Relaxed structures from a DFT study of an adlayer of CH2CHCH2 on Si-terminated IrSi(011) (axes b < a < c)

They can include metastable forms and reference structures, such as a clean host or a free molecule. Learned potentials proposed many of the starting structures, and made any amorphous part.

A slab (C39H65Ir48Si48), relaxed in rev-vdW-DF2 with the first 48 atoms held:
200
Lattice="13.176 0 0 -5.5698 11.9409 0 0 0 25" pbc="T T F"
Si 6.923 2.416 6
Si -0.296 2.818 6
Si 2.237 5.401 6
Si 8.194 5.803 6
Si -2.449 8.386 6
Si 3.507 8.788 6
Si 6.04 11.371 6
Si -1.179 11.774 6
Ir 0.398 0.6 6.788
Ir 4.62 2.107 6.788
Ir 8.888 3.585 6.788
Ir -0.066 5.092 6.788
Ir 4.201 6.571 6.788
Ir 8.423 8.078 6.788
Ir -0.485 9.556 6.788
Ir 3.737 11.063 6.788
Ir 6.696 0.194 7.05
Ir 10.963 1.672 7.05
Ir 2.009 3.179 7.05
Ir 6.277 4.657 7.05
Ir -2.677 6.164 7.05
Ir 1.59 7.643 7.05
Ir 5.812 9.15 7.05
Ir -3.096 10.628 7.05
Si 2.703 0.961 7.837
Si 8.66 1.364 7.837
Si 11.193 3.947 7.837
Si 3.973 4.349 7.837
Si 6.506 6.932 7.837
Si -0.713 7.334 7.837
Si 1.82 9.917 7.837
Si 7.777 10.319 7.837
Si 12.434 0.724 8.916
Si 5.215 1.126 8.916
Si 7.747 3.709 8.916
Si 0.528 4.111 8.916
Si 3.061 6.694 8.916
Si 9.018 7.096 8.916
Si -1.625 9.68 8.916
Si 4.331 10.082 8.916
Ir 10.131 0.415 9.704
Ir 1.222 1.894 9.704
Ir 5.444 3.401 9.704
Ir 9.712 4.879 9.704
Ir 0.758 6.386 9.704
Ir 5.025 7.864 9.704
Ir -3.929 9.371 9.704
Ir 0.339 10.849 9.704
Ir 7.493 1.49 9.944
Ir 11.787 2.941 9.925
Ir 7.122 5.957 9.947
Ir 2.41 8.912 9.914
Ir 6.645 10.481 9.907
Ir 2.831 4.476 9.955
Ir -1.839 7.481 10.008
Ir -2.259 11.923 9.951
Si 7.303 8.277 10.595
Si 3.487 2.273 10.749
Si 9.523 2.607 10.699
Si -1.213 5.241 10.68
Si 4.868 5.592 10.662
Si 0.153 8.638 10.692
Si 2.572 11.249 10.695
Si -4.538 11.609 10.741
Si 8.492 4.857 11.808
Si 1.231 5.297 11.804
Si 3.784 7.876 11.804
Si -3.422 8.322 11.829
Si 5.138 11.324 11.796
Si 0.103 1.961 11.878
Si 5.984 2.365 11.919
Si -0.74 10.964 11.879
Ir 5.785 9.039 12.318
Ir -2.806 6.088 12.546
Ir 1.509 7.545 12.525
Ir 3.524 5.566 12.615
Ir 7.738 7.103 12.628
Ir 3.183 10.115 12.588
Ir -3.106 10.541 12.607
Ir 11.001 1.59 12.655
Ir 8.362 2.635 12.682
Ir 2 3.215 12.739
Ir -0.713 4.177 12.67
Ir 6.257 4.661 12.682
Ir -1.127 8.623 12.731
Ir 6.801 0.237 12.832
Ir 3.981 1.107 12.794
Ir 7.432 11.492 12.845
Si 5.41 6.894 13.496
Si 0.978 9.736 13.606
Si 9.096 0.339 13.721
Si 1.695 1.019 13.729
Si 4.354 3.389 13.696
Si 10.213 3.831 13.666
Si -0.553 6.402 13.659
Si 8.221 9.311 13.677
H 5.085 10.777 14.214
C 9.541 6.42 14.51
C 6.115 10.808 14.548
H -0.492 11.434 14.55
C 11.771 1.407 14.635
H 5.635 1.627 14.624
C 1.901 4.393 14.649
C 7.264 5.138 14.609
C 2.664 5.666 14.605
C 8.064 6.381 14.603
C 2.061 7.017 14.554
C -2.365 10.556 14.605
H 7.885 4.246 14.656
H 0.819 4.51 14.723
H -3.328 7.44 14.732
C -1.619 9.286 14.71
C -1.52 11.753 14.652
C 12.363 0.076 14.815
H -0.63 2.178 14.765
H 2.823 7.751 14.813
C 6.531 1.096 14.953
H 4.459 8.367 15.108
H -2.255 8.47 15.053
H 10.015 5.762 15.234
H 1.235 7.152 15.243
H 6.343 9.966 15.175
H 3.491 5.652 15.308
H 7.692 7.09 15.343
C 5.194 7.571 15.311
H 2.541 9.694 15.331
H -3.214 10.6 15.282
H 11.028 1.568 15.409
H 7.795 2.836 15.432
H 2.267 3.745 15.446
H 6.522 5.144 15.409
H 6.147 8.093 15.402
H -0.784 9.357 15.41
H 3.934 0.431 15.541
C 1.454 9.79 15.503
H 13.11 0.002 15.601
H 6.168 0.273 15.569
H 5.791 3.388 15.582
C 4.714 3.588 15.596
C -0.692 6.48 15.626
C 9.247 0.094 15.682
C 1.757 1.208 15.684
H 2.688 1.792 15.721
H 9.753 2.677 15.715
C 10.202 3.676 15.657
C 8.309 9.286 15.727
H 1.286 10.848 15.696
H 4.653 4.662 15.796
H -1.779 6.426 15.768
C 7.265 1.993 15.865
H 11.254 3.548 15.943
H 2.629 11.851 15.909
H -0.424 7.491 15.954
H 7.335 8.886 16.043
H 8.246 10.354 15.977
H 1.986 0.235 16.142
H 9.437 1.071 16.132
H 0.62 2.97 16.344
H -0.39 4.44 16.336
H 4.272 9.978 16.285
C 4.406 11.039 16.517
C 0.816 1.926 16.584
H 8.446 4.66 16.599
C -0.116 5.474 16.554
C 4.894 6.93 16.626
C 9.514 4.463 16.732
H 9.302 7.566 16.739
C -3.917 8.659 16.706
C 4.198 2.869 16.79
C 1.122 9.091 16.771
H 4.476 1.814 16.886
H 3.835 6.786 16.872
H 1.647 8.152 16.96
C 7.234 1.887 17.204
H 6.875 6.738 17.396
C 5.802 6.597 17.553
C -3.224 9.328 17.635
H -0.217 10.527 17.595
C 5.088 11.347 17.628
H 6.749 1.04 17.7
C 0.296 1.432 17.714
C 0.6 5.681 17.667
C 0.319 9.581 17.725
H -3.224 10.421 17.691
H 7.705 2.632 17.847
C 3.544 3.445 17.807
H 3.27 4.502 17.784
H 10.809 0.444 17.934
C 10.067 4.85 17.889
H 0.473 0.4 18.031
H 0.876 6.676 18.015
H -2.056 4.686 18.122
H 0.907 4.839 18.289
H 5.519 10.57 18.262
H -0.333 2.046 18.363
H -2.619 8.797 18.372
H 5.501 6.159 18.506
H 9.466 5.357 18.647
H 3.245 2.874 18.688
H 0.156 9.049 18.663

A slab (C39H65Ir48Si48), relaxed in rev-vdW-DF2 with the first 48 atoms held:
200
Lattice="13.176 0 0 -5.5698 11.9409 0 0 0 25" pbc="T T F"
Si 6.923 2.416 6
Si -0.296 2.818 6
Si 2.237 5.401 6
Si 8.194 5.803 6
Si -2.449 8.386 6
Si 3.507 8.788 6
Si 6.04 11.371 6
Si -1.179 11.774 6
Ir 0.398 0.6 6.788
Ir 4.62 2.107 6.788
Ir 8.888 3.585 6.788
Ir -0.066 5.092 6.788
Ir 4.201 6.571 6.788
Ir 8.423 8.078 6.788
Ir -0.485 9.556 6.788
Ir 3.737 11.063 6.788
Ir 6.696 0.194 7.05
Ir 10.963 1.672 7.05
Ir 2.009 3.179 7.05
Ir 6.277 4.657 7.05
Ir -2.677 6.164 7.05
Ir 1.59 7.643 7.05
Ir 5.812 9.15 7.05
Ir -3.096 10.628 7.05
Si 2.703 0.961 7.837
Si 8.66 1.364 7.837
Si 11.193 3.947 7.837
Si 3.973 4.349 7.837
Si 6.506 6.932 7.837
Si -0.713 7.334 7.837
Si 1.82 9.917 7.837
Si 7.777 10.319 7.837
Si 12.434 0.724 8.916
Si 5.215 1.126 8.916
Si 7.747 3.709 8.916
Si 0.528 4.111 8.916
Si 3.061 6.694 8.916
Si 9.018 7.096 8.916
Si -1.625 9.68 8.916
Si 4.331 10.082 8.916
Ir 10.131 0.415 9.704
Ir 1.222 1.894 9.704
Ir 5.444 3.401 9.704
Ir 9.712 4.879 9.704
Ir 0.758 6.386 9.704
Ir 5.025 7.864 9.704
Ir -3.929 9.371 9.704
Ir 0.339 10.849 9.704
Ir 7.489 1.495 9.861
Ir 11.789 2.943 9.913
Ir 2.427 8.911 9.912
Ir -2.259 11.929 9.943
Ir 2.838 4.488 9.966
Ir 7.118 5.963 9.964
Ir -1.844 7.481 10.004
Ir 6.639 10.463 9.962
Si 2.599 11.23 10.63
Si 3.476 2.29 10.736
Si 9.508 2.616 10.654
Si -1.202 5.241 10.673
Si 4.874 5.612 10.694
Si 7.266 8.281 10.685
Si 0.168 8.614 10.686
Si -4.516 11.606 10.692
Si 8.471 4.897 11.806
Si 1.277 5.298 11.815
Si -0.874 10.886 11.822
Si 5.109 11.266 11.805
Si 0.089 1.944 11.889
Si 5.934 2.383 11.92
Si 3.907 7.9 11.88
Si -3.455 8.313 11.855
Ir 6.705 0.114 12.356
Ir 10.917 1.566 12.504
Ir -2.785 6.067 12.531
Ir 1.56 7.539 12.531
Ir 8.28 2.643 12.6
Ir -0.688 4.16 12.65
Ir 3.152 10.129 12.595
Ir -3.143 10.565 12.635
Ir 3.583 5.545 12.671
Ir 7.724 7.086 12.676
Ir -1.143 8.602 12.7
Ir 7.385 11.518 12.702
Ir 3.965 1.076 12.76
Ir 2.01 3.208 12.752
Ir 6.276 4.65 12.779
Ir 5.781 9.165 12.802
Si 0.933 9.767 13.526
Si 8.803 0.462 13.558
Si 10.233 3.742 13.591
Si -0.484 6.389 13.632
Si 1.627 0.955 13.672
Si 4.389 3.326 13.721
Si 5.408 6.919 13.732
Si 8.178 9.327 13.701
C 11.406 0.932 14.523
C 9.637 6.353 14.519
C 2.206 7.021 14.537
C 7.421 4.962 14.648
C 8.167 6.246 14.627
C -2.21 10.686 14.599
H 8.042 4.063 14.706
C 1.885 4.38 14.662
H 0.807 4.54 14.719
C 2.712 5.617 14.65
H 3.051 7.702 14.694
C -1.603 9.344 14.656
C 5.504 10.298 14.669
H 4.431 10.523 14.73
C 6.377 11.504 14.652
H -0.277 11.689 14.74
C -1.35 11.9 14.669
H 12.185 1.64 14.806
H -3.266 7.379 14.765
H -2.345 8.611 14.977
H 10.563 1.072 15.197
H 10.146 5.698 15.216
H 1.443 7.289 15.268
H -3.051 10.756 15.288
H 3.524 5.533 15.376
H 7.788 6.935 15.378
H -0.776 9.305 15.363
C 1.401 9.964 15.423
H 1.747 10.991 15.351
H 7.142 11.48 15.431
H 3.938 0.614 15.495
H 7.374 0.844 15.483
C 8.482 0.868 15.473
H 8.735 1.934 15.543
H 2.194 3.698 15.459
H 6.729 4.951 15.49
H 2.309 9.336 15.471
H 5.723 9.61 15.483
C 1.563 1.141 15.606
C 4.827 3.095 15.623
C 10.508 3.702 15.551
C -0.56 6.547 15.606
H 5.215 2.063 15.65
H 10.804 2.66 15.721
H 5.718 3.729 15.711
H -1.738 4.276 15.653
C 5.333 6.952 15.73
C 8.278 9.314 15.696
H 2.488 1.718 15.757
H -1.644 6.517 15.786
H -0.286 7.589 15.794
H 0.203 2.849 15.91
H 7.25 9.014 15.945
H 8.33 10.38 15.95
H 5.346 5.885 16.002
H 6.316 7.343 16.021
H 1.73 0.183 16.122
C 0.5 1.887 16.335
C 9.054 0.118 16.636
C 0.084 5.677 16.633
C 4.333 7.596 16.643
H 3.347 10.975 16.645
H 8.624 3.516 16.709
C 9.572 4.062 16.66
H -0.224 4.628 16.66
H 3.34 7.145 16.683
C 9.159 8.598 16.677
C 0.656 9.838 16.709
C 3.994 3.354 16.834
H 9.058 7.511 16.752
H 3.634 4.38 16.98
H 0.439 8.832 17.079
H 0.5 11.904 17.208
C -0.034 1.514 17.504
C 4.586 8.583 17.513
C 0.294 10.868 17.488
C 9.818 4.935 17.647
C 0.944 6.056 17.589
H 5.562 9.072 17.587
C -3.201 9.195 17.555
H -3.043 10.278 17.567
C 9.722 0.662 17.661
H 4.077 1.43 17.747
H -2.43 5.508 17.706
H 1.307 7.082 17.685
H 9.898 1.735 17.752
C 3.74 2.469 17.807
H 6.814 2.38 17.857
H 0.237 0.568 17.983
H -0.768 2.137 18.019
H 3.812 8.934 18.199
H 1.313 5.337 18.322
H -2.643 8.61 18.289
H 6.461 4.116 18.441
H 9.092 5.083 18.45
H -0.22 10.708 18.438
H 10.114 0.033 18.463
H 3.168 2.749 18.693
C 6.758 3.095 18.68
H 7.516 0.637 19.593
C 7.059 2.708 19.974
C 7.43 1.427 20.34
H 6.993 3.468 20.761
H 7.654 1.177 21.376

A slab (C39H65Ir48Si48), relaxed in rev-vdW-DF2 with the first 48 atoms held:
200
Lattice="13.176 0 0 -5.5698 11.9409 0 0 0 25" pbc="T T F"
Si 6.923 2.416 6
Si -0.296 2.818 6
Si 2.237 5.401 6
Si 8.194 5.803 6
Si -2.449 8.386 6
Si 3.507 8.788 6
Si 6.04 11.371 6
Si -1.179 11.774 6
Ir 0.398 0.6 6.788
Ir 4.62 2.107 6.788
Ir 8.888 3.585 6.788
Ir -0.066 5.092 6.788
Ir 4.201 6.571 6.788
Ir 8.423 8.078 6.788
Ir -0.485 9.556 6.788
Ir 3.737 11.063 6.788
Ir 6.696 0.194 7.05
Ir 10.963 1.672 7.05
Ir 2.009 3.179 7.05
Ir 6.277 4.657 7.05
Ir -2.677 6.164 7.05
Ir 1.59 7.643 7.05
Ir 5.812 9.15 7.05
Ir -3.096 10.628 7.05
Si 2.703 0.961 7.837
Si 8.66 1.364 7.837
Si 11.193 3.947 7.837
Si 3.973 4.349 7.837
Si 6.506 6.932 7.837
Si -0.713 7.334 7.837
Si 1.82 9.917 7.837
Si 7.777 10.319 7.837
Si 12.434 0.724 8.916
Si 5.215 1.126 8.916
Si 7.747 3.709 8.916
Si 0.528 4.111 8.916
Si 3.061 6.694 8.916
Si 9.018 7.096 8.916
Si -1.625 9.68 8.916
Si 4.331 10.082 8.916
Ir 10.131 0.415 9.704
Ir 1.222 1.894 9.704
Ir 5.444 3.401 9.704
Ir 9.712 4.879 9.704
Ir 0.758 6.386 9.704
Ir 5.025 7.864 9.704
Ir -3.929 9.371 9.704
Ir 0.339 10.849 9.704
Ir 7.492 1.489 9.943
Ir 11.784 2.937 9.918
Ir 7.123 5.958 9.949
Ir 2.409 8.911 9.916
Ir 6.645 10.478 9.909
Ir -2.259 11.921 9.95
Ir 2.832 4.477 9.953
Ir -1.841 7.48 10.009
Si 7.306 8.274 10.6
Si 3.493 2.269 10.745
Si 9.519 2.61 10.696
Si -1.218 5.243 10.671
Si 4.869 5.591 10.665
Si 0.151 8.64 10.695
Si 2.569 11.249 10.695
Si -4.535 11.604 10.737
Si 8.502 4.862 11.814
Si 1.23 5.3 11.794
Si 3.778 7.873 11.806
Si -3.419 8.319 11.835
Si 5.128 11.31 11.791
Si 0.092 1.947 11.868
Si 5.983 2.372 11.921
Si -0.745 10.963 11.883
Ir 5.78 9.03 12.319
Ir 1.503 7.547 12.528
Ir 10.991 1.577 12.636
Ir -0.712 4.166 12.644
Ir 3.516 5.564 12.619
Ir -2.797 6.087 12.578
Ir 7.743 7.101 12.638
Ir 3.17 10.111 12.591
Ir -3.108 10.543 12.612
Ir 8.363 2.636 12.682
Ir 1.99 3.209 12.708
Ir 6.261 4.665 12.69
Ir -1.128 8.619 12.736
Ir 6.793 0.246 12.826
Ir 3.975 1.112 12.799
Ir 7.425 11.481 12.832
Si 5.403 6.888 13.501
Si 0.961 9.752 13.605
Si 9.086 0.336 13.721
Si 1.685 1.02 13.717
Si 4.348 3.397 13.691
Si 10.218 3.829 13.661
Si -0.526 6.394 13.659
Si 8.222 9.308 13.681
H 5.071 10.764 14.207
C 9.559 6.43 14.542
C 6.102 10.79 14.537
C 11.763 1.388 14.612
H 5.617 1.619 14.632
C 1.853 4.354 14.608
C 7.284 5.137 14.618
C 2.604 5.644 14.593
C 8.079 6.383 14.616
C 2.019 7.009 14.561
C -2.373 10.56 14.617
H -0.5 11.442 14.574
H -0.638 2.157 14.733
H 7.911 4.25 14.654
H 0.766 4.441 14.697
H -3.331 7.459 14.742
C -1.641 9.279 14.709
C -1.53 11.758 14.667
C 12.354 0.058 14.799
H 2.804 7.717 14.824
C 6.522 1.097 14.95
H -2.306 8.477 15.024
H 4.455 8.37 15.096
H 6.327 9.949 15.167
H 3.417 5.616 15.314
H 10.042 5.817 15.299
H 1.192 7.18 15.25
C 5.177 7.564 15.312
H -3.225 10.607 15.291
H 11.024 1.554 15.386
H 7.785 2.843 15.407
H 2.238 3.703 15.394
H 6.543 5.131 15.42
H 7.695 7.092 15.351
H 6.136 8.074 15.418
H -0.815 9.309 15.421
H 2.483 9.507 15.379
H 3.911 0.444 15.549
C 1.424 9.799 15.495
H 6.176 0.269 15.568
H 5.761 3.376 15.599
C 4.691 3.613 15.593
H -1.474 5.388 15.578
C -0.749 6.212 15.617
H 1.445 10.876 15.629
H 7.528 11.929 15.589
C 9.252 0.097 15.685
C 1.715 1.244 15.671
H 2.649 1.824 15.718
H 9.744 2.66 15.693
C 10.225 3.645 15.653
C 8.297 9.288 15.73
H 4.664 4.694 15.762
C 7.258 2.004 15.852
H 11.274 3.482 15.945
H -1.319 7.094 15.949
H 2.634 11.897 15.938
H 7.322 8.884 16.04
H 8.227 10.356 15.981
H 1.942 0.278 16.149
H 9.483 1.064 16.139
H 0.485 2.992 16.275
H 4.211 9.957 16.258
C 0.748 1.967 16.547
H 0.95 5.081 16.543
C 4.385 11.009 16.502
H 8.503 4.677 16.615
C 4.849 6.929 16.621
C 9.562 4.434 16.739
C 0.186 5.837 16.73
C -3.935 8.668 16.72
C 4.133 2.939 16.793
H 9.291 7.576 16.756
C 0.91 9.225 16.764
H 4.419 1.89 16.938
H 3.784 6.813 16.857
H 1.159 8.187 16.984
C 7.233 1.914 17.192
H 6.819 6.694 17.406
H -0.06 10.962 17.536
C 5.742 6.576 17.556
C 5.088 11.279 17.61
H 6.752 1.073 17.701
C 0.259 1.488 17.697
H 3.138 4.59 17.697
C -3.257 9.346 17.653
C 0.231 9.917 17.689
H -3.262 10.439 17.703
H 7.708 2.666 17.823
C 3.424 3.536 17.762
H 10.848 0.366 17.927
C 10.145 4.765 17.899
H 0.489 0.477 18.046
C 0.088 6.293 17.984
H -1.981 4.545 18.102
H 5.497 10.479 18.23
H -0.394 2.092 18.33
H -0.657 7.04 18.27
H -2.661 8.825 18.403
H 5.425 6.145 18.506
H 3.094 2.99 18.646
H -0.073 9.457 18.63
H 9.584 5.28 18.682
H 0.755 5.929 18.769
